Relaxed structures: F-43m GaP(110) on Pm-3m LaAlO3(110)

1 cell of GaP(110) on 1 of LaAlO3(110), with [1-10] along [001]; the film is strained by −1.8% and −1.8% in the plane and +1.1% along its normal. The learned potential PET-MAD placed the film on the substrate, for up to three pairs of terminations. DFT then relaxed up to 6 Å on each side of the interface, with the rest of the substrate held and the rest of the film rigid, and the same atoms of each slab alone.

The strained slab of F-43m GaP(110) alone (10 Ga and 10 P atoms), relaxed in r2SCAN+rVV10:
20
Lattice="3.7748 0 0 0 5.3384 0 0 0 32" pbc="T T F"
P 0.007 1.511 7.025
Ga 1.894 2.656 7.654
Ga 0.008 0.384 9.112
P 1.895 4.356 9.217
P 0.008 1.661 11.118
Ga 1.895 3.026 11.163
Ga 0.007 0.369 13.084
P 1.896 4.351 13.085
P 0.009 1.682 15.028
Ga 1.895 3.038 15.027
Ga 0.007 0.369 16.97
P 1.896 4.351 16.971
P 0.009 1.682 18.914
Ga 1.895 3.038 18.914
Ga 0.011 0.35 20.827
P 1.898 4.327 20.873
P 0.014 1.676 22.77
Ga 1.902 3.037 22.872
Ga 0.009 5.321 24.344
P 1.898 4.175 24.959
